Relaxed crystal structures

ZrAg3Si (I4mm), relaxed in r2SCAN:
{"group": "I4mm", "cell": {"a": 3.841, "c": 12.776}, "sites": [["Zr", "2a", 0, 0, 0], ["Ag", "2a", 0, 0, 0.3545], ["Ag", "4b", 0, 0.5, 0.1958], ["Si", "2a", 0, 0, 0.545]]}

ZrAg3Si (Cmcm), relaxed in r2SCAN:
{"group": "Cmcm", "cell": {"a": 4.023, "b": 23.419, "c": 3.796}, "sites": [["Zr", "4c", 0, 0.5534, 0.25], ["Si", "4c", 0, 0.9605, 0.25], ["Ag", "4c", 0, 0.1559, 0.25], ["Ag", "4c", 0, 0.3452, 0.25], ["Ag", "4c", 0, 0.747, 0.25]]}

ZrAg3Si (Cmcm), no spin, relaxed in r2SCAN:
{"group": "Cmcm", "cell": {"a": 3.911, "b": 25.512, "c": 3.661}, "sites": [["Zr", "4c", 0, 0.5537, 0.25], ["Si", "4c", 0, 0.9688, 0.25], ["Ag", "4c", 0, 0.8687, 0.25], ["Ag", "4c", 0, 0.6671, 0.25], ["Ag", "4c", 0, 0.2439, 0.25]]}

ZrAg3Si (Cmcm), relaxed in r2SCAN:
{"group": "Cmcm", "cell": {"a": 3.901, "b": 186.315, "c": 3.865}, "sites": [["Ag", "4c", 0, 0.9941, 0.25], ["Ag", "4c", 0, 0.5059, 0.25], ["Ag", "4c", 0, 0.0178, 0.25], ["Ag", "4c", 0, 0.4822, 0.25], ["Ag", "4c", 0, 0.9703, 0.25], ["Ag", "4c", 0, 0.5297, 0.25], ["Ag", "4c", 0, 0.0415, 0.25], ["Ag", "4c", 0, 0.4585, 0.25], ["Ag", "4c", 0, 0.9466, 0.25], ["Ag", "4c", 0, 0.5534, 0.25], ["Ag", "4c", 0, 0.0652, 0.25], ["Ag", "4c", 0, 0.4347, 0.25], ["Ag", "4c", 0, 0.9229, 0.25], ["Ag", "4c", 0, 0.5771, 0.25], ["Ag", "4c", 0, 0.089, 0.25], ["Ag", "4c", 0, 0.411, 0.25], ["Ag", "4c", 0, 0.8991, 0.25], ["Ag", "4c", 0, 0.6009, 0.25], ["Ag", "4c", 0, 0.1127, 0.25], ["Ag", "4c", 0, 0.3872, 0.25], ["Ag", "4c", 0, 0.8754, 0.25], ["Ag", "4c", 0, 0.6245, 0.25], ["Ag", "4c", 0, 0.1399, 0.25], ["Ag", "4c", 0, 0.3646, 0.25], ["Zr", "4c", 0, 0.3495, 0.25], ["Si", "4c", 0, 0.1536, 0.25], ["Si", "4c", 0, 0.8381, 0.25], ["Zr", "4c", 0, 0.6651, 0.25], ["Zr", "4c", 0, 0.8234, 0.25], ["Si", "4c", 0, 0.6799, 0.25], ["Si", "4c", 0, 0.3117, 0.25], ["Zr", "4c", 0, 0.1916, 0.25], ["Zr", "4c", 0, 0.2971, 0.25], ["Si", "4c", 0, 0.2063, 0.25], ["Si", "4c", 0, 0.7854, 0.25], ["Zr", "4c", 0, 0.718, 0.25], ["Zr", "4c", 0, 0.7707, 0.25], ["Si", "4c", 0, 0.7327, 0.25], ["Si", "4c", 0, 0.259, 0.25], ["Zr", "4c", 0, 0.2444, 0.25]]}

ZrAg3Si (C2/m), relaxed in r2SCAN:
{"group": "C2/m", "cell": {"a": 9.83, "b": 3.812, "c": 74.841, "beta": 93.44}, "sites": [["Zr", "4i", 0.8612, 0, 0.0126], ["Zr", "4i", 0.1616, 0, 0.0377], ["Zr", "4i", 0.8842, 0, 0.0628], ["Zr", "4i", 0.1844, 0, 0.0879], ["Zr", "4i", 0.9072, 0, 0.113], ["Zr", "4i", 0.2066, 0, 0.1381], ["Zr", "4i", 0.9291, 0, 0.1635], ["Zr", "4i", 0.2262, 0, 0.188], ["Si", "4i", 0.584, 0, 0.0126], ["Si", "4i", 0.4389, 0, 0.0377], ["Si", "4i", 0.6069, 0, 0.0628], ["Si", "4i", 0.4619, 0, 0.0879], ["Si", "4i", 0.6298, 0, 0.113], ["Si", "4i", 0.4847, 0, 0.1382], ["Si", "4i", 0.653, 0, 0.1633], ["Si", "4i", 0.5147, 0, 0.1885], ["Ag", "4i", 0.9317, 0, 0.2074], ["Ag", "4i", 0.6505, 0, 0.2191], ["Ag", "4i", 0.345, 0, 0.2318], ["Ag", "4i", 0.0527, 0, 0.2442], ["Ag", "4i", 0.7569, 0, 0.2569], ["Ag", "4i", 0.4626, 0, 0.2693], ["Ag", "4i", 0.1673, 0, 0.2818], ["Ag", "4i", 0.8725, 0, 0.2942], ["Ag", "4i", 0.5776, 0, 0.3068], ["Ag", "4i", 0.2826, 0, 0.3192], ["Ag", "4i", 0.987, 0, 0.3317], ["Ag", "4i", 0.6917, 0, 0.3442], ["Ag", "4i", 0.3961, 0, 0.3566], ["Ag", "4i", 0.1007, 0, 0.3691], ["Ag", "4i", 0.8051, 0, 0.3816], ["Ag", "4i", 0.5101, 0, 0.394], ["Ag", "4i", 0.2146, 0, 0.4065], ["Ag", "4i", 0.9198, 0, 0.4189], ["Ag", "4i", 0.6244, 0, 0.4315], ["Ag", "4i", 0.3293, 0, 0.4439], ["Ag", "4i", 0.0338, 0, 0.4564], ["Ag", "4i", 0.7388, 0, 0.4688], ["Ag", "4i", 0.4431, 0, 0.4813], ["Ag", "4i", 0.1478, 0, 0.4937]]}

ZrAg3Si (C2/m), relaxed in r2SCAN:
{"group": "C2/m", "cell": {"a": 9.754, "b": 3.939, "c": 9.324, "beta": 101.83}, "sites": [["Zr", "4i", 0.8787, 0, 0.0978], ["Si", "4i", 0.5933, 0, 0.1029], ["Ag", "4i", 0.2101, 0, 0.2523], ["Ag", "4i", 0.5143, 0, 0.3497], ["Ag", "4i", 0.8418, 0, 0.4492]]}

ZrAg3Si (C2/m), relaxed in r2SCAN:
{"group": "C2/m", "cell": {"a": 12.567, "b": 3.855, "c": 57.729, "beta": 91.39}, "sites": [["Zr", "4i", 0.775, 0, 0.0236], ["Zr", "4i", 0.0498, 0, 0.0277], ["Zr", "4i", 0.5998, 0, 0.075], ["Zr", "4i", 0.8747, 0, 0.0791], ["Zr", "4i", 0.4252, 0, 0.1263], ["Zr", "4i", 0.6988, 0, 0.1306], ["Zr", "4i", 0.25, 0, 0.178], ["Zr", "4i", 0.5208, 0, 0.1813], ["Si", "4i", 0.4052, 0, 0.0047], ["Si", "4i", 0.4196, 0, 0.0467], ["Si", "4i", 0.23, 0, 0.0561], ["Si", "4i", 0.2446, 0, 0.0981], ["Si", "4i", 0.0551, 0, 0.1075], ["Si", "4i", 0.0697, 0, 0.1496], ["Si", "4i", 0.8776, 0, 0.1582], ["Si", "4i", 0.8836, 0, 0.1985], ["Ag", "4i", 0.7111, 0, 0.2205], ["Ag", "4i", 0.3851, 0, 0.2273], ["Ag", "4i", 0.0582, 0, 0.2227], ["Ag", "4i", 0.2216, 0, 0.2603], ["Ag", "4i", 0.5579, 0, 0.2607], ["Ag", "4i", 0.8894, 0, 0.2625], ["Ag", "4i", 0.0612, 0, 0.2978], ["Ag", "4i", 0.3938, 0, 0.2983], ["Ag", "4i", 0.7266, 0, 0.2978], ["Ag", "4i", 0.2312, 0, 0.3347], ["Ag", "4i", 0.5648, 0, 0.3347], ["Ag", "4i", 0.898, 0, 0.3348], ["Ag", "4i", 0.0688, 0, 0.3713], ["Ag", "4i", 0.4022, 0, 0.3715], ["Ag", "4i", 0.7356, 0, 0.3714], ["Ag", "4i", 0.2395, 0, 0.4081], ["Ag", "4i", 0.573, 0, 0.4081], ["Ag", "4i", 0.9064, 0, 0.4082], ["Ag", "4i", 0.0771, 0, 0.4448], ["Ag", "4i", 0.4104, 0, 0.4449], ["Ag", "4i", 0.7438, 0, 0.4449], ["Ag", "4i", 0.248, 0, 0.4816], ["Ag", "4i", 0.5812, 0, 0.4815], ["Ag", "4i", 0.9146, 0, 0.4817]]}

ZrAg3Si (P21/m), relaxed in r2SCAN:
{"group": "P2_1/m", "cell": {"a": 6.875, "b": 3.844, "c": 53.012, "beta": 92.78}, "sites": [["Zr", "2e", 0.8298, 0.25, 0.0127], ["Zr", "2e", 0.3394, 0.25, 0.0377], ["Zr", "2e", 0.699, 0.75, 0.063], ["Zr", "2e", 0.2089, 0.75, 0.0877], ["Zr", "2e", 0.8674, 0.25, 0.1133], ["Zr", "2e", 0.3774, 0.25, 0.1384], ["Zr", "2e", 0.7337, 0.75, 0.1638], ["Zr", "2e", 0.2458, 0.75, 0.1881], ["Si", "2e", 0.5478, 0.75, 0.0137], ["Si", "2e", 0.0561, 0.75, 0.0366], ["Si", "2e", 0.9818, 0.25, 0.0639], ["Si", "2e", 0.4904, 0.25, 0.0869], ["Si", "2e", 0.5861, 0.75, 0.1145], ["Si", "2e", 0.0948, 0.75, 0.137], ["Si", "2e", 0.0232, 0.25, 0.1632], ["Si", "2e", 0.5302, 0.25, 0.1887], ["Ag", "2e", 0.9211, 0.25, 0.2078], ["Ag", "2e", 0.636, 0.75, 0.2211], ["Ag", "2e", 0.3313, 0.25, 0.2322], ["Ag", "2e", 0.0447, 0.75, 0.2439], ["Ag", "2e", 0.751, 0.25, 0.2584], ["Ag", "2e", 0.4521, 0.75, 0.2699], ["Ag", "2e", 0.157, 0.25, 0.2821], ["Ag", "2e", 0.8635, 0.75, 0.2951], ["Ag", "2e", 0.5675, 0.25, 0.3074], ["Ag", "2e", 0.2722, 0.75, 0.3194], ["Ag", "2e", 0.9787, 0.25, 0.3322], ["Ag", "2e", 0.6832, 0.75, 0.3447], ["Ag", "2e", 0.3882, 0.25, 0.3569], ["Ag", "2e", 0.0944, 0.75, 0.3694], ["Ag", "2e", 0.8001, 0.25, 0.3819], ["Ag", "2e", 0.5051, 0.75, 0.3942], ["Ag", "2e", 0.2106, 0.25, 0.4067], ["Ag", "2e", 0.9162, 0.75, 0.4192], ["Ag", "2e", 0.621, 0.25, 0.4316], ["Ag", "2e", 0.3267, 0.75, 0.444], ["Ag", "2e", 0.0317, 0.25, 0.4565], ["Ag", "2e", 0.737, 0.75, 0.4689], ["Ag", "2e", 0.442, 0.25, 0.4814], ["Ag", "2e", 0.1476, 0.75, 0.4938]]}

ZrAg3Si (P4/m), relaxed in r2SCAN:
{"group": "P4/m", "cell": {"a": 9.773, "c": 3.876}, "sites": [["Zr", "4k", 0.1775, 0.8356, 0.5], ["Si", "4j", 0.2727, 0.0145, 0], ["Ag", "1a", 0, 0, 0], ["Ag", "1c", 0.5, 0.5, 0], ["Ag", "2f", 0, 0.5, 0.5], ["Ag", "4j", 0.4111, 0.7894, 0], ["Ag", "4k", 0.4173, 0.3093, 0.5]]}

ZrAg3Si (C2/m), relaxed in r2SCAN:
{"group": "C2/m", "cell": {"a": 9.81, "b": 3.83, "c": 37.353, "beta": 93.4}, "sites": [["Zr", "4i", 0.1162, 0, 0.3737], ["Zr", "4i", 0.138, 0, 0.4747], ["Zr", "4i", 0.1604, 0, 0.5752], ["Zr", "4i", 0.1803, 0, 0.6751], ["Ag", "4i", 0.0069, 0, 0.7877], ["Ag", "4i", 0.0571, 0, 0.0374], ["Ag", "4i", 0.1142, 0, 0.2859], ["Ag", "4i", 0.1219, 0, 0.8629], ["Ag", "4i", 0.1722, 0, 0.1124], ["Ag", "4i", 0.2385, 0, 0.9376], ["Ag", "4i", 0.2887, 0, 0.1869], ["Ag", "4i", 0.2989, 0, 0.7629], ["Ag", "4i", 0.3523, 0, 0.0124], ["Ag", "4i", 0.3957, 0, 0.2624], ["Ag", "4i", 0.4171, 0, 0.8378], ["Ag", "4i", 0.467, 0, 0.0872], ["Si", "4i", 0.3928, 0, 0.3742], ["Si", "4i", 0.416, 0, 0.4749], ["Si", "4i", 0.4386, 0, 0.5756], ["Si", "4i", 0.4689, 0, 0.6763]]}
